Relaxed point defects in SeGa2O6 (P42/mnm)

Each is one defect in a periodic cell, named by the atoms that it adds and removes. Nearby atoms may have rearranged, and its site needn't be the most stable one. Unless it was free, the lattice is the bulk crystal's, which may come from another functional.

Ga in place of one O atom (Ga21O59Se10, charge +1), loosely relaxed in r2SCAN+rVV10:
90
Lattice="4.4469 0 8.6894 4.4469 -8.8938 0 8.8938 4.4469 0" pbc="T T T"
O 3.202 -5.833 0.004
Se 4.431 -4.484 0.002
O 5.67 -3.147 0.003
O 10.129 -3.101 0.005
O 3.096 -1.616 0
O 7.587 -1.33 0.003
Ga 2.244 -0.013 0.002
Se 8.831 -0.011 0.01
O 10.064 1.255 0.004
O 5.289 -5.361 1.329
O 9.757 -5.243 1.347
O 8.02 -3.656 1.348
O 3.569 -3.742 1.371
O 9.704 -0.823 1.363
O 7.997 0.805 1.37
O 3.227 0.859 1.419
O 9.888 3.69 1.396
O 12.28 -3.654 1.481
Ga 2.149 -2.381 1.472
Ga 6.69 -2.267 1.468
Ga 11.076 -2.158 1.477
O 5.469 -0.756 1.474
Ga 6.733 2.294 1.453
Ga 6.845 -6.391 1.576
Ga 4.444 -4.461 2.945
Ga 8.931 -4.362 2.926
Ga 13.41 -4.411 2.899
Ga 4.324 0.027 2.896
Ga 8.869 -0.029 2.941
O 5.732 1.478 2.937
O 5.761 -7.334 3.01
O 5.79 -3.046 2.989
O 10.189 -2.945 3.014
O 3.118 -1.499 2.974
O 7.573 -1.467 3.008
O 11.953 -1.375 3.015
O 10.194 1.4 3.036
O 7.588 3.021 2.977
O 7.603 -5.771 3.111
Se 11.084 -6.652 4.276
O 9.925 -5.265 4.311
O 12.345 -3.533 4.307
Se 6.665 -2.217 4.349
O 5.442 -0.863 4.3
O 7.831 0.876 4.323
Se 11.113 2.225 4.348
O 9.944 3.613 4.329
O 7.868 -7.988 4.355
Se 6.643 -6.639 4.377
O 5.433 -5.292 4.372
O 7.898 -3.541 4.367
Se 11.105 -2.205 4.361
O 9.858 -0.876 4.404
O 12.308 0.873 4.36
O 10.187 -7.329 5.646
O 12.066 -5.805 5.556
O 7.524 -5.848 5.708
Ga 13.373 -4.388 5.732
O 10.247 -3.056 5.712
O 5.746 -3.037 5.667
O 14.633 -2.959 5.697
O 7.531 -1.46 5.719
O 12.017 -1.459 5.694
O 10.188 1.478 5.712
O 12.04 3.026 5.665
Ga 8.894 -4.469 5.753
Ga 4.526 0.027 5.752
Ga 8.779 0.038 5.792
Ga 13.287 0.001 5.784
Ga 11.283 -6.395 7.093
O 7.835 -8.101 7.186
Ga 6.6 -2.379 7.221
Ga 11.137 -2.27 7.229
Ga 15.504 -2.162 7.239
O 9.914 -0.758 7.213
Ga 11.178 2.3 7.191
O 14.207 -5.24 7.321
O 8.016 -3.742 7.324
O 12.472 -3.656 7.326
O 5.428 -0.751 7.283
O 14.144 -0.817 7.342
O 12.439 0.814 7.335
O 7.66 0.857 7.264
O 9.736 -5.362 7.357
O 12.11 -5.736 8.678
Se 13.387 -4.409 8.68
Se 17.513 -4.243 8.67
Se 9.315 0.002 8.688
O 10.304 1.427 8.674
O 12.116 3.192 8.674

Ga in place of one O atom (Ga21O59Se10, charge +3), loosely relaxed in r2SCAN+rVV10:
90
Lattice="4.4469 0 8.6894 4.4469 -8.8938 0 8.8938 4.4469 0" pbc="T T T"
O 5.697 -7.708 0.046
O 3.061 -5.669 -0.001
O 10.221 -3.152 0.028
O 7.545 3.176 0.022
O 5.831 -3.347 0.083
O 3.027 -1.143 0.115
O 9.79 -5.278 1.332
Ga 2.21 0.205 1.288
O 5.087 -5.439 1.374
O 3.653 -3.587 1.369
O 8.083 -3.618 1.361
O 12.474 -3.571 1.364
O 5.284 -0.889 1.351
O 9.678 -0.84 1.365
O 8.058 0.855 1.361
O 3.822 0.98 1.37
O 9.625 3.569 1.435
Ga 6.841 -5.09 1.531
Ga 2.167 -2.497 1.472
Ga 11.084 -2.168 1.467
Ga 6.712 -2.14 1.47
Ga 6.631 2.165 1.474
O 2.951 -1.264 2.85
Ga 13.04 -4.518 2.938
O 5.922 -3.177 2.947
Ga 8.852 -0.018 2.937
O 11.853 -5.879 3.021
O 7.644 -5.749 2.988
Ga 9.078 -4.505 2.992
Ga 4.345 -4.419 2.984
O 10.335 -3.095 3.018
O 7.487 -1.373 3.029
O 11.845 -1.306 3.016
Ga 4.563 -0.052 2.981
O 5.884 1.308 3.048
O 10.236 1.36 3.038
O 8.064 -7.999 4.343
O 5.255 -5.346 4.343
O 12.5 -3.396 4.331
O 12.392 1.097 4.335
Se 11.061 2.279 4.35
O 9.799 3.6 4.269
Se 6.612 -6.75 4.352
O 9.841 -5.473 4.44
O 8.042 -3.467 4.375
Se 6.704 -2.289 4.38
Se 11.087 -2.184 4.387
O 5.357 -1.089 4.362
O 9.76 -0.987 4.377
O 7.981 0.951 4.378
Se 6.67 2.161 4.436
O 7.437 -5.834 5.655
O 11.97 -5.831 5.737
O 5.879 -3.128 5.727
O 10.334 -3.136 5.715
O 7.469 -1.366 5.745
O 11.881 -1.333 5.727
O 10.242 1.415 5.685
O 11.875 3.14 5.679
Ga 8.863 -4.483 5.802
Ga 13.364 -4.423 5.774
O 14.728 -3.103 5.81
Ga 4.451 -0.007 5.758
Ga 8.872 -0.017 5.794
Ga 13.331 0.001 5.777
O 5.901 1.307 5.791
Ga 15.511 -2.17 7.24
Ga 11.144 2.212 7.213
O 8.021 -8 7.321
Ga 11.143 -6.662 7.332
O 14.21 -5.319 7.327
O 12.582 -3.581 7.342
Ga 11.143 -2.301 7.272
Ga 6.621 -2.202 7.266
O 5.167 -0.884 7.345
O 12.513 0.867 7.327
O 9.657 -5.366 7.367
O 8.095 -3.536 7.373
O 9.693 -0.946 7.364
O 14.112 -0.851 7.357
O 8.127 0.855 7.39
Se 13.476 -4.432 8.633
Se 17.61 -4.434 8.619
O 12.11 -5.672 8.674
Se 8.824 -4.476 8.678
O 12.007 -1.269 8.687
Se 9.05 0.012 8.668
Se 13.299 -0.008 8.686
O 10.291 1.229 8.671
O 14.611 1.267 8.678

Ga in place of one O atom (Ga21O59Se10, charge +5), loosely relaxed in r2SCAN+rVV10:
90
Lattice="4.4469 0 8.6894 4.4469 -8.8938 0 8.8938 4.4469 0" pbc="T T T"
O 5.761 -7.56 0.038
O 5.783 -3.272 0.04
O 10.255 -3.216 0.041
O 10.176 1.287 0.006
O 3.195 -5.764 0.07
O 7.639 3.241 0.077
Ga 6.96 -6.63 1.276
O 9.665 -5.348 1.338
O 3.62 -3.622 1.294
O 8.104 -3.603 1.34
O 5.315 -0.893 1.322
O 8.03 0.876 1.335
Ga 2.232 -2.235 1.415
Ga 6.755 -2.198 1.429
Ga 10.937 -2.172 1.438
O 9.683 -0.792 1.374
O 3.631 0.768 1.369
Ga 6.555 2.13 1.404
O 9.828 3.661 1.375
O 5.317 -5.416 1.548
O 12.608 -3.524 1.515
Ga 13.395 -2.261 2.752
Ga 13.249 -4.948 2.894
Ga 8.921 -4.442 2.889
Ga 4.434 -4.038 2.884
Ga 4.51 -0.119 2.89
Ga 8.824 0.076 2.903
O 7.48 -6.033 3.01
O 11.759 -5.896 2.955
O 5.956 -3.069 2.986
O 10.322 -3.05 3.04
O 3.151 -1.494 2.995
O 7.551 -1.381 3.011
O 11.878 -1.233 2.98
O 5.758 1.317 3.01
O 10.253 1.421 3.002
O 12.71 -3.46 4.119
O 5.38 -5.661 4.187
O 7.896 -8.037 4.346
O 9.732 -5.447 4.33
O 8.007 -3.537 4.326
O 9.943 3.583 4.315
Se 6.74 -2.223 4.366
Se 10.997 -2.111 4.384
O 5.416 -0.992 4.366
O 9.796 -0.898 4.368
O 12.394 0.892 4.396
O 7.914 0.958 4.355
Se 6.575 2.166 4.351
Se 11.134 2.211 4.37
Se 6.89 -6.662 4.549
O 11.907 -5.786 5.623
Ga 13.377 -4.442 5.747
O 5.889 -3.155 5.663
O 10.397 -3.115 5.676
O 7.544 -1.424 5.716
O 11.992 -1.413 5.664
O 5.78 1.365 5.707
O 10.259 1.425 5.693
O 11.984 3.035 5.71
O 7.549 -5.752 5.786
Ga 8.967 -4.394 5.773
O 14.824 -3.058 5.761
Ga 4.493 -0.1 5.813
Ga 13.35 -0.003 5.816
Ga 8.856 0.051 5.805
Ga 11.126 -6.683 7.197
O 9.729 -5.323 7.328
O 14.214 -5.268 7.318
O 8.084 -3.633 7.334
O 12.59 -3.553 7.301
Ga 6.68 -2.272 7.252
Ga 11.151 -2.236 7.289
O 9.737 -0.884 7.303
O 14.193 -0.845 7.347
O 8.034 0.813 7.349
O 12.511 0.86 7.334
Ga 11.139 2.245 7.276
O 8.114 -8.037 7.351
Ga 15.59 -2.227 7.353
O 5.341 -0.84 7.371
O 12.056 -5.656 8.575
Se 8.901 -4.471 8.644
O 10.156 1.253 8.646
Se 13.378 -4.434 8.652
O 7.637 -1.331 8.679
O 12.069 -1.27 8.678
Se 8.905 -0.072 8.662
Se 4.508 0.017 8.678
Se 13.327 0.033 8.685

Ga in place of one O atom (Ga21O59Se10, charge -1), loosely relaxed in r2SCAN+rVV10:
90
Lattice="4.4469 0 8.6894 4.4469 -8.8938 0 8.8938 4.4469 0" pbc="T T T"
Se 4.506 -8.831 0.015
O 5.783 -7.588 0.026
O 7.61 -1.183 0.03
Se 8.887 0.057 0.008
O 10.191 1.309 0.03
O 7.63 3.241 0.063
O 9.668 -5.346 1.275
O 8.037 -3.618 1.291
O 5.28 -0.82 1.346
Ga 6.954 -6.532 1.383
O 3.653 -3.474 1.384
Ga 6.69 -2.2 1.413
Ga 10.978 -2.197 1.419
O 9.674 -0.776 1.361
O 3.598 0.823 1.386
O 8.048 0.927 1.362
Ga 6.577 2.179 1.399
O 9.862 3.624 1.354
O 12.612 -3.595 1.484
Ga 2.285 -2.257 1.453
O 5.39 -5.707 1.839
Ga 8.913 -4.437 2.845
O 11.899 -1.176 2.752
O 11.833 -5.911 2.941
Ga 13.347 -4.973 2.884
Ga 4.404 -4.204 2.892
O 10.139 -3.051 2.862
Ga 4.495 -0.069 2.927
Ga 8.842 0.047 2.896
O 7.723 -5.917 2.989
O 5.868 -3.029 2.986
Ga 13.352 -2.268 3.043
O 3.115 -1.412 3.023
O 7.507 -1.372 2.991
O 5.79 1.347 2.993
O 10.216 1.46 3.017
O 12.831 -3.647 4.102
O 5.126 -5.372 4.334
O 9.867 -5.375 4.318
O 7.944 -3.52 4.314
O 7.915 0.958 4.335
O 8.058 -8.072 4.403
Se 6.791 -6.836 4.371
Se 11.055 -6.697 4.352
Se 6.694 -2.233 4.361
O 5.42 -0.973 4.371
O 9.715 -0.832 4.377
O 12.345 0.951 4.392
Se 11.151 2.209 4.387
O 9.992 3.536 4.355
Se 10.892 -2.129 4.474
O 7.474 -5.851 5.634
O 11.989 -5.82 5.62
Ga 8.865 -4.456 5.732
O 5.835 -3.094 5.688
O 7.516 -1.392 5.719
O 5.85 1.339 5.69
O 10.253 1.433 5.73
O 11.998 3.038 5.748
Ga 13.413 -4.433 5.762
O 14.804 -3.138 5.847
O 10.132 -3.013 5.822
Ga 4.503 -0.079 5.836
Ga 13.286 -0.042 5.817
Ga 8.832 0.086 5.816
O 11.827 -1.242 5.904
O 9.694 -5.383 7.113
Ga 11.073 -6.63 7.204
O 14.154 -5.33 7.323
O 8.008 -3.677 7.317
O 12.54 -3.574 7.277
Ga 6.683 -2.277 7.257
Ga 11.117 -2.187 7.321
Ga 15.559 -2.214 7.271
O 9.678 -0.794 7.342
Ga 11.137 2.26 7.289
O 8.119 -8.046 7.353
O 5.334 -0.847 7.383
O 14.171 -0.799 7.366
O 8.013 0.894 7.357
O 12.545 0.944 7.365
O 11.999 -5.641 8.584
Se 8.9 -4.515 8.62
Se 13.343 -4.415 8.635
O 7.501 -5.841 8.687
O 14.634 -3.219 8.681
O 10.272 -3.071 8.682
O 7.602 -1.269 8.677
Se 8.862 -0.015 8.68
O 10.159 1.274 8.67

Ga in place of one O atom (Ga21O59Se10, charge -3), loosely relaxed in r2SCAN+rVV10:
90
Lattice="4.4469 0 8.6894 4.4469 -8.8938 0 8.8938 4.4469 0" pbc="T T T"
O 3.137 -5.98 0.002
O 10.087 -3.127 0
Se 8.863 0.018 0
O 9.773 -5.256 1.379
O 8.031 -3.639 1.377
O 9.737 -0.786 1.371
O 8.012 0.831 1.377
Ga 6.717 -6.553 1.48
O 5.376 -5.285 1.509
O 3.46 -3.655 1.53
O 12.207 -3.719 1.531
Ga 2.158 -2.307 1.48
Ga 6.707 -2.248 1.452
Ga 11.052 -2.18 1.467
O 5.549 -0.711 1.512
O 3.459 0.843 1.518
Ga 6.69 2.261 1.486
O 9.866 3.684 1.462
Ga 4.442 -4.444 2.925
Ga 8.898 -4.432 2.917
Ga 13.392 -4.446 2.92
Ga 4.385 0.024 2.926
Ga 8.876 -0.001 2.926
O 5.763 -7.421 3.038
O 5.792 -3.007 2.996
O 10.161 -2.961 3.02
O 3.111 -1.456 3.033
O 7.607 -1.459 2.997
O 11.969 -1.427 3.018
O 5.758 1.474 2.99
O 7.584 3.01 3.004
O 7.576 -5.855 3.06
O 10.173 1.445 3.054
Se 11.105 -6.656 4.332
O 9.908 -5.291 4.314
O 7.88 -3.573 4.328
O 12.321 -3.575 4.323
Se 6.675 -2.219 4.325
Se 11.108 -2.217 4.346
O 5.457 -0.855 4.303
O 7.86 0.877 4.313
O 7.87 -8.011 4.381
Se 6.65 -6.657 4.361
O 5.437 -5.299 4.363
O 9.894 -0.85 4.361
O 12.309 0.863 4.365
Se 11.119 2.226 4.351
O 9.92 3.595 4.371
O 10.209 -7.417 5.646
O 12.03 -5.856 5.627
O 5.726 -2.997 5.632
O 7.555 -1.446 5.648
O 7.524 -5.876 5.685
O 10.238 -3.007 5.677
O 14.602 -2.966 5.686
O 12.045 -1.462 5.672
O 10.212 1.47 5.69
O 12.04 3.003 5.679
Ga 8.884 -4.45 5.759
Ga 13.337 -4.426 5.756
Ga 4.503 -0.003 5.762
Ga 8.842 0.02 5.76
Ga 13.319 0.005 5.77
O 7.763 -8.169 7.159
Ga 11.164 -6.555 7.21
O 9.819 -5.288 7.175
O 7.907 -3.657 7.157
Ga 6.61 -2.306 7.197
Ga 11.153 -2.242 7.227
Ga 15.5 -2.184 7.229
O 5.427 -0.756 7.224
O 9.998 -0.712 7.17
O 7.904 0.838 7.161
Ga 11.136 2.266 7.197
O 14.218 -5.255 7.299
O 12.472 -3.639 7.301
O 14.181 -0.787 7.322
O 12.455 0.831 7.312
O 12.133 -5.739 8.687
Se 8.858 -4.431 8.686
Se 13.358 -4.433 8.684
Se 17.421 -4.291 8.688
O 10.2 -2.927 8.684
O 7.428 -1.465 8.685
O 12.127 -1.288 8.688
Se 9.286 -0.035 8.688
Ga 6.605 0.231 8.681
O 14.505 1.293 8.686
O 10.275 1.402 8.686
O 12.057 3.121 8.687

Ga in place of one O atom (Ga21O59Se10, charge +2, atomic moments summing to 0.9 μB), loosely relaxed in r2SCAN+rVV10:
90
Lattice="4.4469 0 8.6894 4.4469 -8.8938 0 8.8938 4.4469 0" pbc="T T T"
O 3.214 -5.837 0.002
Se 4.442 -4.483 0.001
O 5.666 -3.133 0
O 10.119 -3.078 0.005
O 7.589 -1.321 0
Ga 2.113 -0.043 0.002
Se 4.766 0.021 0.001
Se 8.829 0.012 0.005
O 10.074 1.291 0.001
O 5.303 -5.353 1.327
O 9.768 -5.234 1.346
O 8.015 -3.667 1.347
O 3.573 -3.737 1.363
O 9.709 -0.789 1.354
O 5.401 -0.746 1.429
O 3.289 0.82 1.353
O 7.981 0.814 1.359
O 9.894 3.675 1.418
O 12.256 -3.655 1.483
Ga 2.167 -2.384 1.483
Ga 6.692 -2.265 1.453
Ga 11.064 -2.13 1.479
Ga 6.703 2.276 1.465
Ga 6.864 -6.382 1.57
Ga 4.448 -4.456 2.94
Ga 8.949 -4.364 2.928
Ga 13.411 -4.42 2.906
Ga 4.345 0.005 2.933
Ga 8.866 -0.019 2.931
O 5.819 -7.366 2.974
O 5.788 -3.036 2.977
O 10.198 -2.946 3.013
O 3.123 -1.495 2.98
O 7.557 -1.45 2.987
O 11.961 -1.375 3.013
O 10.199 1.401 3.039
O 5.734 1.462 2.955
O 7.582 3.019 2.979
O 7.632 -5.789 3.104
Se 11.099 -6.655 4.287
O 9.932 -5.283 4.329
O 12.361 -3.524 4.31
Se 6.67 -2.224 4.338
O 5.448 -0.87 4.31
O 7.839 0.874 4.323
O 9.947 3.611 4.335
O 7.891 -7.987 4.368
Se 6.661 -6.638 4.375
O 5.436 -5.309 4.354
O 7.905 -3.541 4.352
Se 11.11 -2.201 4.358
O 9.859 -0.879 4.387
O 12.313 0.875 4.356
Se 11.115 2.225 4.351
O 12.087 -5.819 5.569
O 10.239 -7.362 5.69
O 7.533 -5.843 5.707
Ga 13.383 -4.386 5.736
O 5.76 -3.047 5.655
O 10.249 -3.043 5.714
O 14.64 -2.956 5.689
O 7.544 -1.465 5.707
O 11.998 -1.438 5.706
O 10.184 1.464 5.712
O 12.034 3.019 5.675
Ga 8.9 -4.46 5.755
Ga 4.528 0.015 5.763
Ga 8.799 0.018 5.758
Ga 13.29 0.009 5.776
Ga 11.299 -6.393 7.104
O 7.808 -8.105 7.193
Ga 6.618 -2.381 7.205
Ga 11.136 -2.263 7.238
Ga 15.494 -2.138 7.235
Ga 11.147 2.282 7.189
O 14.217 -5.23 7.326
O 8.022 -3.735 7.328
O 12.464 -3.664 7.328
O 5.441 -0.769 7.268
O 14.15 -0.786 7.34
O 9.843 -0.748 7.26
O 7.724 0.818 7.332
O 12.423 0.822 7.34
O 9.751 -5.352 7.359
O 12.131 -5.763 8.679
Se 13.392 -4.397 8.681
Se 17.426 -4.246 8.678
O 7.588 -1.552 8.688
O 10.205 1.418 8.679
O 12.087 3.165 8.679

Ga in place of one O atom (Ga21O59Se10, charge +4, atomic moments summing to 0.9 μB), loosely relaxed in r2SCAN+rVV10:
90
Lattice="4.4469 0 8.6894 4.4469 -8.8938 0 8.8938 4.4469 0" pbc="T T T"
O 5.678 -7.7 0.022
O 3.062 -5.661 0.01
O 10.215 -3.163 0.048
O 7.57 -1.278 0.007
Se 8.855 -0.009 0.006
O 7.53 3.175 0.027
O 5.85 -3.358 0.093
O 3.029 -1.157 0.098
Ga 2.21 0.194 1.215
O 9.766 -5.302 1.349
O 5.283 -0.895 1.34
O 5.078 -5.439 1.383
O 3.657 -3.573 1.361
O 8.076 -3.64 1.395
O 12.473 -3.575 1.362
O 9.683 -0.844 1.372
O 8.06 0.853 1.367
O 3.814 0.966 1.367
O 9.632 3.571 1.435
Ga 6.827 -5.088 1.504
Ga 2.161 -2.5 1.472
Ga 11.097 -2.163 1.48
Ga 6.71 -2.142 1.472
Ga 6.624 2.147 1.477
Ga 13.039 -4.536 2.932
O 2.962 -1.284 2.866
Ga 8.854 -0.023 2.941
O 11.837 -5.885 3.019
O 7.579 -5.798 3.005
Ga 9.08 -4.481 2.992
Ga 4.346 -4.402 2.968
O 5.913 -3.178 2.955
O 10.348 -3.085 3.024
O 7.479 -1.375 3.033
O 11.873 -1.302 3.025
Ga 4.548 -0.065 2.957
O 10.245 1.353 3.044
O 5.855 1.305 3.051
O 8.002 -7.951 4.321
O 5.316 -5.379 4.328
O 12.514 -3.398 4.325
O 12.41 1.074 4.345
Se 11.066 2.273 4.346
O 9.804 3.602 4.268
Se 6.69 -6.635 4.432
O 9.812 -5.472 4.43
O 8.033 -3.487 4.365
Se 6.698 -2.285 4.377
Se 11.106 -2.177 4.385
O 5.337 -1.075 4.359
O 9.771 -0.989 4.38
O 7.969 0.947 4.378
Se 6.656 2.158 4.428
O 7.477 -5.783 5.723
O 11.95 -5.832 5.73
O 5.874 -3.14 5.714
O 10.361 -3.124 5.72
O 7.462 -1.378 5.737
O 11.913 -1.338 5.722
O 10.252 1.414 5.682
O 11.879 3.14 5.67
Ga 8.911 -4.426 5.814
Ga 13.362 -4.426 5.762
O 14.736 -3.064 5.788
Ga 4.438 -0.013 5.753
Ga 8.871 -0.017 5.789
Ga 13.318 0.011 5.786
O 5.866 1.31 5.775
Ga 11.149 2.21 7.212
O 7.998 -8.007 7.312
Ga 11.132 -6.666 7.32
O 14.219 -5.313 7.318
O 12.597 -3.582 7.342
Ga 11.162 -2.295 7.28
Ga 6.61 -2.208 7.262
Ga 15.504 -2.168 7.283
O 5.153 -0.888 7.342
O 12.512 0.864 7.337
O 9.663 -5.354 7.374
O 8.106 -3.519 7.379
O 9.703 -0.948 7.354
O 14.11 -0.853 7.356
O 8.125 0.85 7.382
Se 13.48 -4.448 8.633
Se 17.592 -4.439 8.613
O 12.114 -5.685 8.67
Se 8.825 -4.469 8.678
Se 9.058 0.006 8.656
O 10.286 1.228 8.667
O 14.613 1.259 8.678

Ga in place of one Se atom (Ga21O60Se9, charge -3), loosely relaxed in r2SCAN+rVV10:
90
Lattice="4.4469 0 8.6894 4.4469 -8.8938 0 8.8938 4.4469 0" pbc="T T T"
O 5.724 -3.146 -0.001
O 3.187 -1.295 0.002
Ga 0.002 0 -0.001
Se 4.437 -0.011 0.007
Se 8.924 -0.02 0.002
O 5.708 1.234 0.006
O 10.191 1.245 0.004
O 7.532 3.05 0.005
Ga 6.647 -6.681 1.4
O 9.722 -5.281 1.363
O 5.278 -5.229 1.36
O 3.586 -3.572 1.356
O 8.059 -3.588 1.356
Ga 11.178 -2.279 1.446
Ga 6.675 -2.221 1.433
O 5.286 -0.86 1.37
O 9.759 -0.877 1.358
O 3.624 0.829 1.374
O 8.066 0.781 1.37
Ga 6.7 2.232 1.414
O 12.458 -3.57 1.473
Ga 2.175 -2.17 1.458
O 9.78 3.559 1.473
Ga 13.349 -4.449 2.846
Ga 4.422 -4.419 2.907
Ga 8.896 -4.45 2.897
Ga 4.455 -0.004 2.922
Ga 8.923 -0.022 2.914
O 5.838 -7.492 2.997
O 7.503 -5.825 2.958
O 11.949 -5.845 3.018
O 5.834 -3.056 2.984
O 10.235 -3.024 3.02
O 3.107 -1.424 3.033
O 7.52 -1.388 2.985
O 11.922 -1.342 3.02
O 10.319 1.336 3.032
O 5.84 1.382 2.977
O 7.961 -7.946 4.336
Se 6.669 -6.667 4.321
O 5.374 -5.375 4.312
O 9.822 -5.376 4.343
O 7.956 -3.513 4.318
O 12.381 -3.514 4.343
Se 6.674 -2.222 4.341
Se 11.118 -2.226 4.347
O 5.41 -0.934 4.345
O 7.97 0.929 4.345
Se 6.673 2.223 4.344
O 9.836 -0.935 4.371
O 12.419 0.928 4.376
Se 11.123 2.219 4.367
O 9.83 3.498 4.352
O 7.473 -5.784 5.656
O 11.952 -5.83 5.711
O 5.87 -3.105 5.668
O 10.272 -3.059 5.703
O 14.684 -3.023 5.655
O 7.557 -1.423 5.668
O 11.958 -1.392 5.704
O 5.842 1.398 5.67
O 10.289 1.377 5.73
O 11.953 3.045 5.691
Ga 8.87 -4.426 5.773
Ga 13.337 -4.443 5.766
Ga 4.444 0.001 5.841
Ga 8.896 0.002 5.79
Ga 13.371 -0.029 5.782
O 8.01 -8.01 7.214
Ga 15.617 -2.278 7.23
Ga 6.614 -2.169 7.242
O 5.334 -0.878 7.215
Ga 11.093 -6.68 7.274
O 14.168 -5.277 7.314
O 9.726 -5.23 7.318
O 8.033 -3.571 7.33
O 12.506 -3.588 7.319
Ga 11.117 -2.227 7.255
O 9.732 -0.86 7.332
O 14.207 -0.876 7.332
O 8.07 0.832 7.325
O 12.514 0.781 7.328
Ga 11.145 2.234 7.289
O 10.26 -7.499 8.683
O 7.603 -5.695 8.683
O 12.084 -5.682 8.682
Se 8.869 -4.428 8.686
Se 13.355 -4.437 8.681
O 14.605 -3.153 8.686
O 12.068 -1.302 8.688

Se in place of one O atom (Ga20O59Se11, charge +2), loosely relaxed in r2SCAN+rVV10:
90
Lattice="4.4469 0 8.6894 4.4469 -8.8938 0 8.8938 4.4469 0" pbc="T T T"
O 3.067 -5.882 0.005
Se 4.53 -3.987 0.003
O 10.212 -3.259 0.01
O 5.895 -2.97 0.002
O 3.043 -1.236 0
O 7.597 -1.175 0.002
Se 8.911 0.038 0.001
O 10.314 1.2 0.002
Se 8.981 3.94 0.004
O 3.523 0.835 1.331
O 8.115 0.903 1.347
O 9.645 -5.352 1.353
O 8.087 -3.569 1.353
O 12.563 -3.386 1.427
O 9.704 -0.854 1.352
O 5.209 -0.845 1.355
Ga 6.598 2.155 1.447
O 5.252 -5.627 1.462
O 3.764 -3.388 1.474
Ga 2.25 -2.257 1.507
Ga 10.975 -2.269 1.515
Ga 6.761 -2.104 1.479
O 9.597 3.293 1.504
Ga 6.914 -6.522 1.579
O 11.863 -5.771 2.942
Ga 4.465 -4.505 2.944
Ga 8.919 -4.409 2.93
Ga 13.337 -4.39 2.931
Ga 4.412 -0.03 2.934
Ga 8.928 0.033 2.919
O 5.984 -7.59 3.015
O 5.923 -3.115 2.963
O 10.32 -3.126 3.044
O 2.985 -1.304 3.023
O 7.48 -1.293 3.011
O 11.841 -1.286 3.007
O 5.852 1.302 2.976
O 10.387 1.286 3.035
O 7.51 -5.713 3.1
O 9.778 -5.471 4.334
O 12.481 -3.392 4.342
Se 6.679 -2.234 4.333
O 5.306 -1.028 4.339
O 8.043 1.036 4.305
Se 6.671 2.211 4.286
O 9.756 3.439 4.329
O 8.053 -7.855 4.366
Se 6.677 -6.667 4.375
O 5.311 -5.481 4.359
O 8.059 -3.413 4.354
Se 11.118 -2.196 4.368
O 9.752 -1.018 4.363
O 12.495 1.036 4.358
Se 11.119 2.235 4.36
O 11.954 -5.72 5.571
O 7.4 -5.749 5.716
O 5.94 -3.167 5.659
O 10.372 -3.104 5.729
O 14.764 -3.141 5.678
O 7.422 -1.299 5.664
O 11.924 -1.276 5.686
O 5.983 1.299 5.663
O 10.3 1.32 5.691
O 11.869 3.134 5.722
Ga 8.913 -4.503 5.753
Ga 13.358 -4.425 5.751
Ga 4.467 0.04 5.758
Ga 8.854 -0.011 5.75
Ga 13.359 0.052 5.773
Ga 11.363 -6.524 7.094
O 9.697 -5.636 7.23
O 8.213 -3.389 7.217
Ga 6.701 -2.256 7.186
Ga 15.407 -2.272 7.207
Ga 11.207 -2.103 7.216
O 5.152 -1.156 7.189
Ga 11.048 2.164 7.218
O 8.121 -7.828 7.269
O 14.095 -5.348 7.332
O 12.536 -3.567 7.333
O 9.652 -0.843 7.328
O 14.145 -0.85 7.34
O 12.559 0.91 7.345
O 7.966 0.834 7.354
Se 9.005 -6.801 8.678
O 11.971 -5.667 8.682
Se 13.34 -4.433 8.688
Se 8.854 -0.013 8.688
O 10.143 1.241 8.681
O 11.923 3.132 8.684
